Relaxed structures: In0.4375Ga0.5625As/AlAs0.625Sb0.375 on In0.375Al0.625As(001)

Each layer is strained to the substrate's lattice, and an alloy is one quasirandom cell.

Bulk AlAs0.625Sb0.375, strained in its (001) plane (AlAs0.625Sb0.375), relaxed in r2SCAN+rVV10:
{"group": "Pm", "cell": {"a": 8.235, "b": 8.235, "c": 11.75, "beta": 90.0}, "sites": [["Al", "1a", 0.0018, 0, 0.5576], ["Al", "1a", 0.0124, 0, 0.0719], ["Al", "1a", 0.486, 0, 0.0685], ["Al", "1a", 0.5002, 0, 0.5428], ["Al", "1b", 0.0007, 0.5, 0.0817], ["Al", "1b", 0.0136, 0.5, 0.5666], ["Al", "1b", 0.484, 0.5, 0.552], ["Al", "1b", 0.4992, 0.5, 0.0779], ["Al", "2c", 0.2377, 0.2357, 0.8151], ["Al", "2c", 0.2476, 0.2488, 0.3144], ["Al", "2c", 0.7515, 0.2365, 0.306], ["Al", "2c", 0.7642, 0.2497, 0.8046], ["As", "1a", 0.2455, 0, 0.9431], ["As", "1a", 0.2458, 0, 0.4325], ["As", "1a", 0.7554, 0, 0.4329], ["As", "1b", 0.2433, 0.5, 0.4314], ["As", "2c", 0.0037, 0.2453, 0.1927], ["As", "2c", 0.0061, 0.2457, 0.6818], ["As", "2c", 0.4956, 0.2455, 0.1927], ["Sb", "1a", 0.7528, 0, 0.9422], ["Sb", "1b", 0.2464, 0.5, 0.9418], ["Sb", "1b", 0.7537, 0.5, 0.9424], ["Sb", "1b", 0.7538, 0.5, 0.4333], ["Sb", "2c", 0.4961, 0.2454, 0.6834]]}

A superlattice of the two layers (24 Al, 41 As, 14 Ga, 10 In and 7 Sb atoms), relaxed in r2SCAN:
96
Lattice="8.235 0 0 0 8.235 0 0 0 35.1942" pbc="T T T"
Ga 4.131 4.057 0.737
In 8.21 4.125 0.694
In 8.211 8.225 0.682
Ga 4.131 0.058 0.761
As 6.075 4.096 2.235
As 2.147 4.181 2.161
As 2.129 8.169 2.186
As 6.096 0.021 2.259
Ga 2.111 6.161 3.611
Ga 6.124 6.162 3.616
In 2.081 2.073 3.701
Ga 6.132 2.074 3.669
As 8.232 6.095 4.948
As 8.111 2.151 5.111
As 4.12 6.176 5.078
As 4.225 2.054 5.209
Ga 4.146 4.155 6.522
Ga 8.187 4.171 6.509
Ga 4.158 8.194 6.533
In 8.197 8.192 6.54
As 2.062 4.125 7.849
As 2.172 0 7.947
As 6.153 4.229 7.971
As 6.064 8.131 8.067
In 2.132 2.089 9.51
In 6.119 2.086 9.517
In 2.121 6.152 9.509
Ga 6.117 6.157 9.514
As 8.131 6.174 10.89
As 0.01 2.06 11.01
As 4.227 6.153 11.107
As 4.126 2.075 11.233
In 8.198 4.157 12.54
In 8.199 8.193 12.537
Ga 4.161 4.156 12.585
Ga 4.161 8.192 12.557
As 2.148 4.237 13.985
As 2.155 8.112 13.98
As 6.092 4.122 14.111
As 6.086 8.228 14.105
In 2.105 2.059 15.433
Ga 6.126 2.059 15.493
Ga 2.1 6.172 15.489
Ga 6.143 6.173 15.508
As 8.153 2.063 16.893
As 0.007 6.169 16.867
As 4.118 6.168 16.947
As 4.197 2.065 17.013
Al 8.221 0.008 18.25
Al 8.221 4.108 18.28
Al 4.133 8.22 18.331
Al 4.133 4.131 18.363
As 2.032 0.015 19.652
As 2.032 4.1 19.704
As 6.206 4.117 19.737
As 6.205 8.231 19.685
Al 1.967 6.2 21.044
Al 2.046 2.03 21.107
Al 6.191 2.029 21.114
Al 6.272 6.199 21.08
As 0.003 2.017 22.517
As 4.117 1.997 22.505
As 0.011 6.226 22.537
Sb 4.11 6.21 22.58
Al 0.005 4.115 23.829
Al 0.004 0.017 24.011
Al 4.116 3.97 23.953
Al 4.116 0.121 24.13
As 2.019 0.054 25.487
As 6.219 0.053 25.483
Sb 2.016 4.08 25.503
Sb 6.221 4.082 25.498
Al 2.051 6.295 26.936
Al 6.186 6.295 26.935
Al 1.932 1.955 27.062
Al 6.304 1.956 27.06
Sb 4.117 2.019 28.539
As 0.002 2.01 28.588
Sb 0.001 6.204 28.58
Sb 4.118 6.214 28.552
Al 0.003 0.103 30.134
Al 0.003 3.996 30.063
Al 4.116 4.105 30.129
Al 4.116 0.01 30.207
As 6.192 0.045 31.546
As 2.047 4.072 31.509
As 6.19 4.066 31.496
As 2.044 0.038 31.559
Al 6.262 6.164 32.829
Al 1.977 6.164 32.862
Al 2.09 2.064 32.997
Al 6.144 2.064 32.993
As 8.232 2.064 34.292
As 8.22 6.167 34.26
Sb 4.139 6.176 34.392
As 4.117 2.056 34.469
